Relaxed structures: I4/mmm MoSi2(110) on P-3m1 Pr2O2S(0001)

7 cells of MoSi2(110) on 9 of Pr2O2S(0001), with [2-2-1] along [11-20]; the film is strained by +0.4% and +0.2% in the plane and +0.0% along its normal. The learned potential PET-MAD placed the film on the substrate, for up to three pairs of terminations. DFT then relaxed up to 6 Å on each side of the interface, with the rest of the substrate held and the rest of the film rigid, and the same atoms of each slab alone.

The interface (42 Mo, 54 O, 54 Pr, 27 S and 84 Si atoms), relaxed in r2SCAN+rVV10:
261
Lattice="11.9907 0 0 -5.9954 10.3843 0 0 0 46.08" pbc="T T F"
O -0.005 2.304 6.784
O 3.992 2.304 6.784
O 7.989 2.304 6.784
O -2.003 5.766 6.784
O 1.994 5.766 6.784
O 5.991 5.766 6.784
O -4.002 9.227 6.784
O -0.005 9.227 6.784
O 3.992 9.227 6.784
Pr 1.993 1.151 7.369
Pr 5.99 1.151 7.369
Pr 9.987 1.151 7.369
Pr -0.006 4.613 7.369
Pr 3.991 4.613 7.369
Pr 7.988 4.613 7.369
Pr -2.004 8.074 7.369
Pr 1.993 8.074 7.369
Pr 5.99 8.074 7.369
S 3.992 0.001 9.351
S 7.989 0.001 9.351
S 11.986 0.001 9.351
S 1.994 3.462 9.351
S 5.991 3.462 9.351
S 9.988 3.462 9.351
S -0.005 6.924 9.351
S 3.992 6.924 9.351
S 7.989 6.924 9.351
Pr -0.006 2.305 11.32
Pr 3.991 2.305 11.32
Pr 7.988 2.305 11.32
Pr -2.005 5.766 11.32
Pr 1.992 5.766 11.32
Pr 5.989 5.766 11.32
Pr -4.003 9.228 11.32
Pr -0.006 9.228 11.32
Pr 3.991 9.228 11.32
O 1.998 1.154 11.972
O 5.995 1.154 11.972
O 9.992 1.154 11.972
O 0 4.615 11.972
O 3.997 4.615 11.972
O 7.994 4.615 11.972
O -1.999 8.077 11.972
O 1.998 8.077 11.972
O 5.995 8.077 11.972
O 0 2.308 13.745
O 3.997 2.308 13.745
O 7.994 2.308 13.745
O -1.998 5.769 13.745
O 1.998 5.769 13.745
O 5.995 5.769 13.745
O -3.997 9.23 13.745
O 0 9.23 13.745
O 3.997 9.23 13.745
Pr 1.998 1.154 14.368
Pr 5.995 1.154 14.368
Pr 9.992 1.154 14.368
Pr 0 4.615 14.368
Pr 3.997 4.615 14.368
Pr 7.994 4.615 14.368
Pr -1.999 8.077 14.368
Pr 1.998 8.077 14.368
Pr 5.995 8.077 14.368
S 0 0 16.291
S 3.997 0 16.291
S 7.994 0 16.291
S -1.998 3.461 16.291
S 1.998 3.461 16.291
S 5.995 3.461 16.291
S -3.997 6.923 16.291
S 0 6.923 16.291
S 3.997 6.923 16.291
Pr 0 2.308 18.213
Pr 3.997 2.308 18.213
Pr 7.994 2.308 18.213
Pr -1.998 5.769 18.213
Pr 1.998 5.769 18.213
Pr 5.995 5.769 18.213
Pr -3.997 9.23 18.213
Pr 0 9.23 18.213
Pr 3.997 9.23 18.213
O 1.998 1.154 18.836
O 5.995 1.154 18.836
O 9.992 1.154 18.836
O 0 4.615 18.836
O 3.997 4.615 18.836
O 7.994 4.615 18.836
O -1.999 8.077 18.836
O 1.998 8.077 18.836
O 5.995 8.077 18.836
O 0 2.308 20.61
O 3.997 2.308 20.61
O 7.994 2.308 20.61
O -1.998 5.769 20.61
O 1.998 5.769 20.61
O 5.995 5.769 20.61
O -3.997 9.23 20.61
O 0 9.23 20.61
O 3.997 9.23 20.61
Pr 1.999 1.155 21.242
Pr 6.001 1.159 21.237
Pr 9.999 1.156 21.235
Pr -0.007 4.617 21.235
Pr 3.996 4.607 21.236
Pr 7.992 4.614 21.246
Pr -2.006 8.081 21.233
Pr 1.999 8.076 21.227
Pr 5.998 8.07 21.234
S 3.977 6.879 23.136
S -0.032 6.976 23.131
S 2.054 10.38 23.143
S 4.009 0.06 23.195
S 1.951 3.448 23.186
S 5.981 3.45 23.168
S 9.989 3.451 23.162
S -3.997 6.927 23.157
S -5.946 10.348 23.178
Pr 1.799 5.744 25.02
Pr 4.181 9.09 25.034
Pr 0.041 9.423 25.041
Pr -0.066 2.241 25.14
Pr 8.089 2.209 25.083
Pr 5.896 5.702 25.07
Pr -1.995 5.873 25.058
Pr 3.943 2.416 25.191
Pr -3.871 9.216 25.155
O 2.034 8.113 25.65
O 9.994 0.867 25.73
O 1.97 1.158 25.713
O -0.262 4.521 25.734
O 7.975 4.566 25.669
O 3.75 4.82 25.721
O 6.245 7.886 25.719
O -1.729 8.159 25.711
O 6.014 1.444 25.76
Si 8.034 4.654 27.403
Si 1.94 8.032 27.384
Mo 1.976 1.167 27.904
Si 4.538 0.542 27.993
Mo 6.231 2.533 27.98
Mo -1.382 4.151 28.002
Mo 2.922 5.547 28.003
Si 0.382 6.144 27.998
Si -2.418 6.541 28.049
Mo 7.047 7.147 27.977
Mo -0.651 8.5 28
Si 6.17 9.596 28.033
Mo 3.696 10.165 28.007
Si 7.144 0.074 28.059
Si -0.596 1.729 28.088
Si 8.805 2.236 28.106
Si 3.756 3.096 28.129
Si 1.146 3.647 28.052
Si 5.551 5.013 28.093
Si 4.418 7.665 28.067
Si -3.176 9.036 28.105
Si 1.125 0.182 30.21
Si 10.515 0.654 30.236
Mo 7.968 1.152 30.237
Si 5.428 1.64 30.206
Si 2.828 2.115 30.234
Mo 0.295 2.63 30.246
Si 9.698 3.178 30.231
Si 7.129 3.623 30.189
Si 2.011 4.638 30.217
Si -0.596 5.102 30.201
Si 6.287 6.125 30.21
Si 3.667 6.569 30.215
Si -1.434 7.574 30.221
Si -4.052 8.046 30.227
Mo 5.378 8.587 30.235
Si 2.817 9.06 30.184
Si 0.255 9.509 30.213
Mo -2.327 10.058 30.233
Mo 4.583 4.103 30.251
Mo -3.16 5.609 30.26
Mo 1.119 7.07 30.255
Si 7.122 0.167 32.492
Si 4.543 0.645 32.497
Mo 1.98 1.148 32.484
Si -0.582 1.657 32.496
Si 8.822 2.131 32.494
Mo 6.267 2.632 32.479
Si 3.709 3.135 32.498
Si 1.122 3.62 32.504
Mo -1.44 4.113 32.482
Si 7.979 4.618 32.5
Si 5.406 5.099 32.498
Mo 2.846 5.596 32.485
Si 0.278 6.109 32.462
Si -2.314 6.573 32.468
Mo 7.109 7.091 32.484
Si 4.549 7.59 32.492
Si 1.974 8.064 32.494
Mo -0.597 8.572 32.48
Si -3.156 9.068 32.498
Si 6.247 9.55 32.495
Mo 3.685 10.051 32.479
Si 1.131 0.177 34.745
Si 10.537 0.642 34.743
Mo 7.974 1.149 34.744
Si 5.413 1.661 34.745
Si 2.828 2.125 34.743
Mo 0.266 2.633 34.744
Si 9.695 3.144 34.745
Si 7.111 3.609 34.743
Mo 4.548 4.116 34.744
Si 1.987 4.628 34.745
Si -0.597 5.092 34.743
Mo -3.16 5.599 34.744
Si 6.27 6.111 34.745
Si 3.685 6.576 34.743
Mo 1.122 7.083 34.744
Si -1.439 7.595 34.745
Si -4.023 8.059 34.743
Mo 5.405 8.566 34.744
Si 2.844 9.078 34.745
Si 0.259 9.543 34.743
Mo -2.304 10.05 34.744
Si 7.13 0.171 37.008
Si 4.543 0.647 37.005
Mo 1.982 1.149 36.965
Si -0.579 1.654 37.008
Si 8.825 2.13 37.005
Mo 6.264 2.632 36.965
Si 3.704 3.138 37.008
Si 1.117 3.613 37.005
Mo -1.444 4.116 36.965
Si 7.986 4.621 37.008
Si 5.399 5.097 37.005
Mo 2.838 5.599 36.965
Si 0.278 6.105 37.008
Si -2.309 6.58 37.005
Mo 7.12 7.083 36.965
Si 4.56 7.588 37.008
Si 1.973 8.064 37.005
Mo -0.588 8.566 36.965
Si -3.148 9.072 37.008
Si 6.256 9.547 37.005
Mo 3.695 10.05 36.965
Mo 7.982 1.149 39.145
Mo 0.274 2.632 39.145
Mo 4.556 4.115 39.145
Mo -3.152 5.599 39.145
Mo 1.13 7.082 39.145
Mo 5.412 8.566 39.145
Mo -2.296 10.049 39.145
Si 1.143 0.175 39.233
Si 10.537 0.639 39.232
Si 5.426 1.659 39.233
Si 2.828 2.122 39.232
Si 9.708 3.142 39.233
Si 7.111 3.606 39.232
Si 2 4.626 39.233
Si -0.598 5.089 39.232
Si 6.282 6.109 39.233
Si 3.685 6.573 39.232
Si -1.426 7.593 39.233
Si -4.024 8.056 39.232
Si 2.856 9.076 39.233
Si 0.259 9.54 39.232

The strained slab of I4/mmm MoSi2(110) alone (42 Mo and 84 Si atoms), relaxed in r2SCAN+rVV10:
126
Lattice="11.9907 0 0 -5.9954 10.3843 0 0 0 25.6" pbc="T T F"
Si 7.15 0.184 7.171
Si 4.564 0.643 7.171
Mo 2.002 1.155 7.239
Si -0.559 1.668 7.171
Si 8.846 2.127 7.171
Mo 6.285 2.639 7.239
Si 3.724 3.152 7.171
Si 1.138 3.61 7.171
Mo -1.424 4.122 7.239
Si 8.006 4.635 7.171
Si 5.42 5.094 7.171
Mo 2.859 5.606 7.239
Si 0.298 6.119 7.171
Si -2.288 6.577 7.171
Mo 7.141 7.089 7.239
Si 4.58 7.602 7.171
Si 1.994 8.061 7.171
Mo -0.567 8.573 7.239
Si -3.128 9.085 7.171
Si 6.277 9.544 7.171
Mo 3.715 10.056 7.239
Si 1.159 0.183 9.389
Si 10.553 0.643 9.39
Mo 7.997 1.155 9.425
Si 5.442 1.666 9.389
Si 2.845 2.127 9.389
Mo 0.289 2.639 9.425
Si 9.724 3.15 9.389
Si 7.127 3.61 9.389
Mo 4.571 4.122 9.425
Si 2.016 4.633 9.389
Si -0.581 5.094 9.389
Mo -3.137 5.606 9.425
Si 6.298 6.117 9.389
Si 3.701 6.577 9.39
Mo 1.145 7.089 9.425
Si -1.41 7.6 9.389
Si -4.007 8.061 9.39
Mo 5.428 8.573 9.425
Si 2.872 9.084 9.389
Si 0.275 9.544 9.39
Mo -2.28 10.056 9.425
Si 7.146 0.173 11.666
Si 4.565 0.652 11.667
Mo 2.002 1.155 11.667
Si -0.563 1.656 11.666
Si 8.848 2.136 11.667
Mo 6.284 2.638 11.667
Si 3.72 3.14 11.666
Si 1.139 3.619 11.667
Mo -1.424 4.122 11.667
Si 8.002 4.623 11.666
Si 5.422 5.103 11.667
Mo 2.858 5.605 11.667
Si 0.294 6.107 11.666
Si -2.287 6.586 11.667
Mo 7.141 7.089 11.667
Si 4.576 7.59 11.666
Si 1.996 8.07 11.667
Mo -0.568 8.572 11.667
Si -3.132 9.074 11.666
Si 6.278 9.553 11.667
Mo 3.715 10.056 11.667
Si 1.152 0.182 13.922
Si 10.558 0.646 13.92
Mo 7.995 1.154 13.92
Si 5.434 1.666 13.922
Si 2.85 2.13 13.92
Mo 0.287 2.637 13.92
Si 9.717 3.149 13.922
Si 7.132 3.613 13.92
Mo 4.569 4.121 13.92
Si 2.008 4.632 13.922
Si -0.576 5.097 13.92
Mo -3.139 5.604 13.92
Si 6.291 6.116 13.922
Si 3.706 6.58 13.92
Mo 1.143 7.088 13.92
Si -1.418 7.599 13.922
Si -4.002 8.064 13.92
Mo 5.426 8.571 13.92
Si 2.865 9.083 13.922
Si 0.28 9.547 13.92
Mo -2.282 10.055 13.92
Mo 2.003 1.153 16.141
Mo 6.285 2.637 16.141
Mo -1.423 4.12 16.141
Mo 2.859 5.604 16.141
Mo 7.142 7.087 16.141
Mo -0.567 8.571 16.141
Mo 3.716 10.054 16.141
Si 7.151 0.176 16.184
Si 4.564 0.651 16.181
Si -0.558 1.659 16.184
Si 8.846 2.135 16.181
Si 3.725 3.143 16.184
Si 1.138 3.618 16.181
Si 8.007 4.626 16.184
Si 5.421 5.101 16.181
Si 0.299 6.109 16.184
Si -2.288 6.585 16.181
Si 4.581 7.593 16.184
Si 1.995 8.068 16.181
Si -3.127 9.076 16.184
Si 6.277 9.552 16.181
Mo 8.003 1.153 18.321
Mo 0.295 2.636 18.321
Mo 4.577 4.12 18.321
Mo -3.131 5.604 18.321
Mo 1.151 7.087 18.321
Mo 5.434 8.57 18.321
Mo -2.275 10.054 18.321
Si 1.165 0.18 18.409
Si 10.558 0.643 18.408
Si 5.447 1.663 18.409
Si 2.849 2.127 18.408
Si 9.729 3.147 18.409
Si 7.132 3.61 18.408
Si 2.021 4.63 18.409
Si -0.576 5.094 18.408
Si 6.303 6.114 18.409
Si 3.706 6.577 18.408
Si -1.405 7.597 18.409
Si -4.003 8.061 18.408
Si 2.877 9.081 18.409
Si 0.28 9.544 18.408
